Relaxed structures: Fm-3m ZrC(100) on R-3m CaCN2(01-12)

11 cells of ZrC(100) on 6 of CaCN2(01-12), with [013] along [2-1-10]; the film is strained by +0.9% and −3.6% in the plane and +0.7% along its normal. The learned potential PET-MAD placed the film on the substrate, for up to three pairs of terminations. DFT then relaxed up to 6 Å on each side of the interface, with the rest of the substrate held and the rest of the film rigid, and the same atoms of each slab alone.

The interface (97 C, 42 Ca, 84 N and 55 Zr atoms), relaxed in r2SCAN+rVV10:
278
Lattice="-7.3338 0 0 -3.6669 -16.1367 0 0 0 44.8" pbc="T T F"
N -9.165 -14.455 7.282
N -5.499 -14.455 7.282
N -9.165 -9.076 7.282
N -5.499 -9.076 7.282
N -5.499 -3.697 7.282
N -1.832 -3.697 7.282
C -9.165 -15.615 7.646
C -5.498 -15.615 7.646
C -9.165 -10.236 7.646
C -5.498 -10.236 7.646
C -5.498 -4.857 7.646
C -1.831 -4.857 7.646
Ca -7.33 -12.988 7.724
Ca -3.663 -12.988 7.724
Ca -7.33 -7.609 7.724
Ca -3.663 -7.609 7.724
Ca -7.33 -2.231 7.724
Ca -3.663 -2.231 7.724
N -9.164 -11.412 8.037
N -5.497 -11.412 8.037
N -5.497 -6.034 8.037
N -1.83 -6.034 8.037
N -5.497 -0.655 8.037
N -1.83 -0.655 8.037
N -7.334 -13.171 10.124
N -3.667 -13.171 10.124
N -7.334 -7.792 10.124
N -3.667 -7.792 10.124
N -7.334 -2.413 10.124
N -3.667 -2.413 10.124
Ca -9.165 -11.613 10.543
Ca -5.499 -11.613 10.543
Ca -5.499 -6.234 10.543
Ca -1.832 -6.234 10.543
Ca -5.499 -0.855 10.543
Ca -1.832 -0.855 10.543
C -7.334 -14.306 10.584
C -3.667 -14.306 10.584
C -7.334 -8.927 10.584
C -3.667 -8.927 10.584
C -7.334 -3.548 10.584
C -3.667 -3.548 10.584
N -7.333 -15.441 11.046
N -3.666 -15.441 11.046
N -7.333 -10.062 11.046
N -3.666 -10.062 11.046
N -7.333 -4.683 11.046
N -3.666 -4.683 11.046
N -9.167 -11.937 13.004
N -5.5 -11.937 13.004
N -5.5 -6.558 13.004
N -1.833 -6.558 13.004
N -5.5 -1.179 13.004
N -1.833 -1.179 13.004
Ca -7.334 -15.757 13.488
Ca -3.667 -15.757 13.488
C -9.167 -13.068 13.488
C -5.5 -13.068 13.488
Ca -7.334 -10.379 13.488
Ca -3.667 -10.379 13.488
C -5.5 -7.689 13.488
C -1.833 -7.689 13.488
Ca -7.334 -5 13.488
Ca -3.667 -5 13.488
C -5.5 -2.31 13.488
C -1.833 -2.31 13.488
N -9.167 -14.199 13.972
N -5.5 -14.199 13.972
N -9.167 -8.82 13.972
N -5.5 -8.82 13.972
N -5.5 -3.441 13.972
N -1.833 -3.441 13.972
N -7.334 -16.066 15.923
N -3.667 -16.066 15.923
N -7.334 -10.687 15.923
N -3.667 -10.687 15.923
N -7.334 -5.308 15.923
N -3.667 -5.308 15.923
Ca -9.167 -14.508 16.407
Ca -5.5 -14.508 16.407
C -7.334 -11.818 16.407
C -3.667 -11.818 16.407
Ca -9.167 -9.129 16.407
Ca -5.5 -9.129 16.407
C -7.334 -6.439 16.407
C -3.667 -6.439 16.407
Ca -5.5 -3.75 16.407
Ca -1.833 -3.75 16.407
C -7.334 -1.06 16.407
C -3.667 -1.06 16.407
N -7.334 -12.949 16.892
N -3.667 -12.949 16.892
N -7.334 -7.57 16.892
N -3.667 -7.57 16.892
N -7.334 -2.191 16.892
N -3.667 -2.191 16.892
N -9.167 -14.816 18.843
N -5.5 -14.816 18.843
N -9.167 -9.437 18.843
N -5.5 -9.437 18.843
N -5.5 -4.058 18.843
N -1.833 -4.058 18.843
C -9.167 -15.947 19.327
C -5.5 -15.947 19.327
Ca -7.334 -13.258 19.327
Ca -3.667 -13.258 19.327
C -9.167 -10.568 19.327
C -5.5 -10.568 19.327
Ca -7.334 -7.879 19.327
Ca -3.667 -7.879 19.327
C -5.5 -5.189 19.327
C -1.833 -5.189 19.327
Ca -7.334 -2.5 19.327
Ca -3.667 -2.5 19.327
N -9.167 -11.699 19.811
N -5.5 -11.699 19.811
N -5.5 -6.32 19.811
N -1.834 -6.32 19.811
N -5.5 -0.941 19.811
N -1.833 -0.941 19.811
N -7.494 -2.788 21.75
N -7.309 -13.581 21.794
N -3.661 -13.504 21.758
N -3.482 -8.182 21.769
N -7.169 -8.135 21.755
N -3.882 -2.752 21.774
C -7.397 -14.722 22.24
C -3.852 -14.642 22.175
Ca -5.5 -11.954 22.25
C -7.271 -9.272 22.201
C -3.547 -9.316 22.237
Ca -5.286 -6.631 22.24
Ca -1.639 -6.559 22.202
C -7.259 -3.908 22.197
C -3.674 -3.881 22.204
Ca -2.015 -1.284 22.25
Ca -5.74 -1.134 22.195
Ca -9.138 -12.029 22.295
N -4.034 -15.776 22.601
N -7.036 -5.028 22.643
N -3.46 -5.007 22.646
N -7.487 -15.865 22.682
N -3.613 -10.451 22.702
N -7.368 -10.408 22.659
N -8.785 -6.702 24.576
N -6.099 -1.347 24.568
N -5.543 -12.189 24.676
N -5.013 -6.798 24.741
Ca -4.236 -15.737 25.047
N -9.61 -14.464 24.952
C -9.299 -13.291 24.974
N -8.999 -12.087 24.958
C -1.78 -7.791 25.03
Ca -3.242 -5.024 25.04
C -5.633 -2.41 24.966
N -2.106 -1.464 25.046
C -5.968 -13.27 25.079
Ca -7.387 -10.367 25.09
C -5.219 -7.966 25.085
Ca -6.817 -5.219 25.068
Ca -4.164 -0.006 25.108
Ca -3.638 -10.688 25.157
C -1.648 -2.591 25.244
N -5.437 -9.123 25.424
N -1.234 -3.728 25.445
N -5.127 -3.447 25.395
N -6.355 -14.361 25.493
N -2.088 -8.886 25.494
C -4.26 -0.6 27.815
C -4.881 -15.316 27.947
Zr -7.069 -14.525 27.937
C -3.309 -10.903 27.88
Zr -2.445 -8.696 27.9
C -1.646 -6.481 27.938
C -6.015 -5.074 27.915
Zr -5.134 -2.873 27.866
C -6.279 -12.327 27.997
Zr -8.465 -11.659 28.048
Zr -5.467 -10.141 28.022
C -7.618 -9.461 27.975
Zr -8.188 -4.298 27.976
C -3.01 -3.6 28.001
C -7.28 -2.071 27.995
Zr -2.098 -1.351 27.973
Zr -10.082 -16.027 28.088
C -9.26 -13.823 28.05
Zr -4.099 -13.091 28.067
C -4.61 -7.934 28.083
Zr -6.79 -7.23 28.081
Zr -3.826 -5.805 28.149
C -10.099 -16.039 30.31
Zr -4.962 -15.305 30.334
C -7.098 -14.57 30.3
Zr -9.267 -13.832 30.347
C -4.118 -13.096 30.301
Zr -6.282 -12.367 30.339
C -8.459 -11.629 30.309
Zr -3.287 -10.884 30.341
C -5.447 -10.162 30.316
Zr -7.644 -9.437 30.329
C -2.451 -8.709 30.319
C -6.809 -7.231 30.309
C -3.798 -5.763 30.333
Zr -5.982 -5.014 30.347
C -8.129 -4.292 30.304
Zr -2.972 -3.551 30.319
C -5.13 -2.833 30.294
Zr -7.277 -2.11 30.31
C -2.13 -1.359 30.279
Zr -4.268 -0.634 30.326
Zr -4.616 -7.985 30.352
Zr -1.623 -6.502 30.357
Zr -10.122 -16.033 32.69
C -4.955 -15.3 32.69
Zr -7.122 -14.566 32.69
C -9.289 -13.833 32.69
Zr -4.122 -13.099 32.69
C -6.289 -12.366 32.69
Zr -8.456 -11.632 32.69
C -3.288 -10.899 32.69
Zr -5.455 -10.165 32.69
C -7.622 -9.432 32.69
Zr -2.455 -8.698 32.69
C -4.622 -7.965 32.69
Zr -6.789 -7.231 32.69
C -1.622 -6.498 32.69
Zr -3.788 -5.764 32.69
C -5.955 -5.031 32.69
Zr -8.122 -4.297 32.69
C -2.955 -3.564 32.69
Zr -5.122 -2.83 32.69
C -7.289 -2.097 32.69
Zr -2.122 -1.363 32.69
C -4.288 -0.63 32.69
Zr -4.957 -15.298 35.022
Zr -9.29 -13.831 35.022
Zr -6.29 -12.364 35.022
Zr -3.29 -10.897 35.022
Zr -7.623 -9.43 35.022
Zr -4.623 -7.963 35.022
Zr -1.623 -6.496 35.022
Zr -5.957 -5.029 35.022
Zr -2.957 -3.562 35.022
Zr -7.29 -2.095 35.022
Zr -4.29 -0.628 35.022
C -10.125 -16.036 35.062
C -7.125 -14.569 35.062
C -4.125 -13.102 35.062
C -8.458 -11.635 35.062
C -5.458 -10.168 35.062
C -2.458 -8.701 35.062
C -6.791 -7.234 35.062
C -3.791 -5.767 35.062
C -8.125 -4.3 35.062
C -5.125 -2.833 35.062
C -2.124 -1.366 35.062
Zr -10.124 -16.034 37.332
Zr -7.124 -14.567 37.332
Zr -4.124 -13.1 37.332
Zr -8.457 -11.633 37.332
Zr -5.457 -10.166 37.332
Zr -2.457 -8.699 37.332
Zr -6.791 -7.232 37.332
Zr -3.79 -5.765 37.332
Zr -8.124 -4.298 37.332
Zr -5.124 -2.832 37.332
Zr -2.124 -1.365 37.332
C -4.956 -15.303 37.412
C -9.289 -13.836 37.412
C -6.289 -12.369 37.412
C -3.289 -10.902 37.412
C -7.623 -9.435 37.412
C -4.622 -7.968 37.412
C -1.622 -6.501 37.412
C -5.956 -5.034 37.412
C -2.956 -3.567 37.412
C -7.289 -2.1 37.412
C -4.289 -0.633 37.412

The strained slab of Fm-3m ZrC(100) alone (55 C and 55 Zr atoms), relaxed in r2SCAN+rVV10:
110
Lattice="-7.3338 0 0 -3.6669 -16.1367 0 0 0 23.04" pbc="T T F"
C -4.935 -15.284 6.807
C -9.268 -13.817 6.807
C -6.268 -12.35 6.807
C -3.268 -10.883 6.807
C -7.602 -9.416 6.807
C -4.601 -7.949 6.807
C -1.601 -6.482 6.807
C -5.935 -5.015 6.807
C -2.934 -3.548 6.807
C -7.268 -2.081 6.807
C -4.268 -0.614 6.807
Zr -10.102 -16.016 6.866
Zr -7.102 -14.549 6.866
Zr -4.101 -13.082 6.866
Zr -8.435 -11.615 6.866
Zr -5.435 -10.149 6.866
Zr -2.435 -8.681 6.866
Zr -6.768 -7.215 6.866
Zr -3.768 -5.747 6.866
Zr -8.102 -4.28 6.866
Zr -5.101 -2.814 6.866
Zr -2.101 -1.347 6.866
C -10.102 -16.016 9.134
C -7.101 -14.549 9.134
C -4.101 -13.082 9.134
C -8.435 -11.615 9.134
C -5.435 -10.148 9.134
C -2.435 -8.681 9.134
C -6.768 -7.214 9.134
C -3.768 -5.747 9.134
C -8.101 -4.28 9.134
C -5.101 -2.813 9.134
C -2.101 -1.346 9.134
Zr -4.935 -15.283 9.172
Zr -9.268 -13.816 9.172
Zr -6.268 -12.349 9.172
Zr -3.268 -10.882 9.172
Zr -7.602 -9.415 9.172
Zr -4.601 -7.948 9.172
Zr -1.601 -6.481 9.172
Zr -5.935 -5.014 9.172
Zr -2.935 -3.547 9.172
Zr -7.268 -2.08 9.172
Zr -4.268 -0.613 9.172
Zr -10.102 -16.016 11.521
C -4.935 -15.283 11.521
Zr -7.101 -14.549 11.521
C -9.268 -13.816 11.521
Zr -4.101 -13.082 11.521
C -6.268 -12.348 11.521
Zr -8.435 -11.615 11.521
C -3.268 -10.882 11.521
Zr -5.435 -10.148 11.521
C -7.602 -9.415 11.521
Zr -2.435 -8.681 11.521
C -4.601 -7.948 11.521
Zr -6.768 -7.214 11.521
C -1.601 -6.481 11.521
Zr -3.768 -5.747 11.521
C -5.935 -5.014 11.521
Zr -8.102 -4.28 11.521
C -2.935 -3.547 11.521
Zr -5.101 -2.813 11.521
C -7.268 -2.08 11.521
Zr -2.101 -1.346 11.521
C -4.268 -0.613 11.521
C -10.105 -16.018 13.892
Zr -4.936 -15.28 13.852
C -7.104 -14.552 13.892
Zr -9.27 -13.813 13.852
C -4.104 -13.085 13.892
Zr -6.27 -12.347 13.852
C -8.438 -11.618 13.892
Zr -3.269 -10.88 13.852
C -5.438 -10.151 13.892
Zr -7.603 -9.413 13.852
C -2.437 -8.684 13.892
Zr -4.603 -7.946 13.852
C -6.771 -7.217 13.892
Zr -1.603 -6.479 13.852
C -3.771 -5.75 13.892
Zr -5.936 -5.012 13.852
C -8.104 -4.283 13.892
Zr -2.936 -3.545 13.852
C -5.104 -2.816 13.892
Zr -7.27 -2.078 13.852
C -2.104 -1.349 13.892
Zr -4.27 -0.611 13.852
Zr -10.104 -16.017 16.163
C -4.935 -15.286 16.242
Zr -7.104 -14.55 16.163
C -9.269 -13.819 16.242
Zr -4.103 -13.083 16.163
C -6.269 -12.352 16.242
Zr -8.437 -11.616 16.163
C -3.269 -10.885 16.242
Zr -5.437 -10.149 16.163
C -7.602 -9.418 16.242
Zr -2.437 -8.682 16.163
C -4.602 -7.951 16.242
Zr -6.77 -7.215 16.163
C -1.602 -6.484 16.242
Zr -3.77 -5.748 16.163
C -5.935 -5.017 16.242
Zr -8.104 -4.281 16.163
C -2.935 -3.55 16.242
Zr -5.103 -2.814 16.163
C -7.269 -2.083 16.242
Zr -2.103 -1.347 16.163
C -4.269 -0.616 16.242
